Relaxed structures: AuGa2 with Ni on 2 of 7 Au sites and Zn on 3 of 14 Ga sites

The cell and atoms relaxed within their starting symmetry. The learned potential PET-MAD chose the sites of any additives.

The crystal (Au5Ga11Ni2Zn3), relaxed in r2SCAN:
21
Lattice="7.294 -0.0337 -0.052 -1.2482 7.224 0.1029 -1.2584 -1.3476 6.9377" pbc="T T T"
Au 0.009 0.001 0.014
Ga 1.31 6.456 0.316
Zn 6.009 4.654 0.778
Au 1.212 3.932 1.077
Zn 3.68 2.928 1.276
Ga 1.434 1.407 1.692
Ni 3.66 0.546 1.947
Ga 5.932 -0.201 2.166
Ga 2.333 5.484 2.886
Au 4.78 4.521 3.089
Ga 0.011 3.904 3.385
Ga 4.775 1.948 3.564
Au 0.016 1.326 3.921
Ga 2.474 0.314 4.083
Ga -1.126 6.054 4.84
Ni 1.136 5.266 5.048
Ga 3.382 4.468 5.312
Ga 1.113 2.918 5.723
Au 3.544 1.92 5.877
Zn -1.285 1.17 6.205
Ga 3.472 -0.588 6.686
